Relaxed surfaces of Si5Al3Mn4 (P4mm)

Miller indices refer to the conventional cell with roughly a = 5.3 Å, c = 5.7 Å. A slab's termination, or an adsorbate's site, needn't be the most stable one. Unless it was free, the lattice is the bulk crystal's, which may come from another functional.

A (201) slab (15 Al, 20 Mn and 25 Si atoms, net moment 45.6 μB), relaxed in r2SCAN with the first 20 atoms held:
60
Lattice="5.3696 0 0 0 12.6742 0 0 0 25.1379" pbc="T T F"
Al 0 2.466 10.598
Al 2.685 8.803 10.598
Si 0 8.907 10.647
Si 2.685 2.689 10.702
Si 0 5.472 12.004
Si 2.685 11.809 12.004
Si 0 11.904 12.048
Al 2.685 5.68 12.101
Mn 1.327 9.84 12.547
Mn 4.043 9.84 12.547
Mn 1.327 3.489 12.576
Mn 4.043 3.489 12.576
Al 2.685 1.329 13.03
Al 0 7.666 13.03
Si 0 1.433 13.079
Si 2.685 7.888 13.134
Si 2.685 4.335 14.436
Si 0 10.672 14.436
Si 0 4.43 14.48
Al 2.685 10.88 14.533
Si 2.685 1.355 7.214
Si 0 7.613 7.243
Al 2.685 7.841 7.363
Si 0 1.454 7.45
Mn 1.339 12.138 7.732
Mn 4.03 12.138 7.732
Mn 1.335 5.749 7.824
Mn 4.035 5.749 7.824
Al 2.685 3.642 8.013
Al 0 9.97 7.976
Si 0 3.754 8.143
Si 2.685 10.176 8.142
Si 0 0.236 9.659
Al 2.685 0.467 9.708
Si 2.685 6.574 9.655
Si 0 6.713 9.65
Mn 1.324 4.622 10.147
Mn 4.046 4.622 10.147
Mn 1.33 10.931 10.163
Mn 4.04 10.931 10.163
Mn 1.32 2.399 14.963
Mn 4.049 2.399 14.963
Mn 1.329 8.709 14.982
Mn 4.04 8.709 14.982
Al 0 0.205 15.411
Al 2.685 6.528 15.434
Si 0 6.654 15.449
Si 2.685 0.447 15.501
Si 0 3.153 17.04
Si 2.685 9.515 16.961
Si 0 9.597 17.045
Al 2.685 3.357 17.177
Mn 1.319 7.574 17.329
Mn 4.051 7.574 17.329
Mn 1.332 1.186 17.36
Mn 4.037 1.186 17.36
Al 0 5.481 17.832
Al 2.685 11.804 17.791
Si 0 11.895 17.81
Si 2.685 5.723 17.953

A (001) slab (6 Al, 8 Mn and 10 Si atoms, net moment 19 μB), relaxed in r2SCAN with the first 8 atoms held:
24
Lattice="5.3696 0 0 0 5.3696 0 0 0 23.5687" pbc="T T F"
Si 2.685 0 10.459
Si 0 2.685 10.459
Si 0 0 10.564
Al 2.685 2.685 10.688
Al 2.685 0 12.88
Al 0 2.685 12.88
Si 0 0 12.995
Si 2.685 2.685 13.126
Al 2.685 0 6.99
Al 0 2.685 6.99
Si 0 0 7.074
Si 2.685 2.685 7.19
Mn 1.328 1.328 8.877
Mn 4.041 1.328 8.877
Mn 1.328 4.041 8.877
Mn 4.041 4.041 8.877
Mn 1.317 1.317 14.624
Mn 4.053 1.317 14.624
Mn 1.317 4.053 14.624
Mn 4.053 4.053 14.624
Si 2.685 0 16.365
Si 0 2.685 16.365
Si 0 0 16.502
Al 2.685 2.685 16.478

A (100) slab (6 Al, 8 Mn and 10 Si atoms, net moment 22.1 μB), relaxed in r2SCAN with the first 12 atoms held:
24
Lattice="5.3696 0 0 0 5.7403 0 0 0 23.6613" pbc="T T F"
Mn 1.327 0.003 9.794
Mn 4.043 0.003 9.794
Si 0 1.557 11.152
Al 2.685 1.786 11.152
Al 0 3.978 11.152
Si 2.685 4.224 11.152
Mn 1.327 0.003 12.51
Mn 4.043 0.003 12.51
Si 2.685 1.557 13.836
Si 0 1.662 13.836
Al 2.685 3.978 13.836
Si 0 4.093 13.836
Mn 1.331 5.729 7.063
Mn 4.039 5.729 7.063
Si 2.685 1.538 8.377
Si 0 1.651 8.38
Al 2.685 3.976 8.406
Si 0 4.08 8.403
Mn 1.339 5.737 15.205
Mn 4.031 5.737 15.205
Si 0 1.576 16.431
Al 2.685 1.804 16.422
Al 0 4.026 16.527
Si 2.685 4.242 16.575

A (101) slab (9 Al, 12 Mn and 15 Si atoms, net moment 29.5 μB), relaxed in r2SCAN with the first 12 atoms held:
36
Lattice="5.3696 0 0 0 7.8602 0 0 0 24.4616" pbc="T T F"
Al 2.685 7.097 11.061
Si 0 7.181 11.14
Mn 1.327 1.432 11.298
Mn 4.043 1.432 11.298
Si 0 3.495 11.368
Al 2.685 3.663 11.525
Al 0 5.263 13.022
Si 2.685 5.443 13.19
Mn 1.327 7.48 13.236
Mn 4.043 7.48 13.236
Si 2.685 1.661 13.329
Si 0 1.737 13.4
Al 2.685 2.806 7.117
Si 0 3.01 7.196
Mn 1.342 5.026 7.397
Mn 4.027 5.026 7.397
Si 0 7.015 7.451
Al 2.685 7.256 7.531
Al 0 1.079 8.97
Si 2.685 1.247 9.219
Mn 1.324 3.283 9.372
Mn 4.046 3.283 9.372
Si 2.685 5.309 9.424
Si 0 5.428 9.474
Al 2.685 3.394 15.028
Si 0 3.529 15.075
Mn 1.335 5.636 15.154
Mn 4.035 5.636 15.154
Si 0 7.652 15.411
Al 2.685 0.014 15.545
Al 0 1.608 17.071
Si 2.685 1.834 17.196
Mn 1.313 3.838 17.212
Mn 4.056 3.838 17.212
Si 2.685 5.841 17.238
Si 0 5.952 17.328

A (100) slab (12 Al, 16 Mn and 20 Si atoms, net moment 36.3 μB), relaxed in r2SCAN:
48
Lattice="5.3696 0 0 0 11.4805 0 0 0 25.0193" pbc="T T F"
Al 0 3.975 7.196
Si 2.685 4.268 7.166
Si 0 1.505 7.277
Al 2.685 1.803 7.324
Mn 1.315 5.687 8.535
Mn 4.055 5.687 8.535
Mn 1.332 0.065 8.608
Mn 4.037 0.065 8.608
Si 2.685 7.277 9.71
Si 0 7.395 9.663
Al 2.685 9.716 9.718
Si 0 9.833 9.703
Al 2.685 3.966 9.827
Si 0 1.7 9.872
Si 0 4.091 9.904
Si 2.685 1.566 9.951
Mn 1.318 0.014 11.18
Mn 4.052 0.014 11.18
Mn 1.329 5.725 11.162
Mn 4.04 5.725 11.162
Si 0 7.291 12.436
Al 2.685 7.528 12.402
Al 0 9.712 12.438
Si 2.685 4.226 12.537
Si 2.685 9.966 12.482
Si 0 1.551 12.583
Al 2.685 1.788 12.618
Al 0 3.972 12.581
Mn 1.318 5.754 13.84
Mn 4.052 5.754 13.84
Mn 1.329 11.465 13.857
Mn 4.04 11.465 13.857
Si 2.685 7.306 15.068
Si 0 7.44 15.147
Si 0 9.832 15.115
Al 2.685 9.706 15.193
Si 2.685 1.537 15.309
Al 2.685 3.975 15.302
Si 0 4.093 15.316
Si 0 1.655 15.356
Mn 1.332 5.805 16.411
Mn 4.037 5.805 16.411
Mn 1.315 11.428 16.484
Mn 4.055 11.428 16.484
Si 0 7.245 17.742
Al 2.685 7.544 17.696
Al 0 9.716 17.824
Si 2.685 10.008 17.853
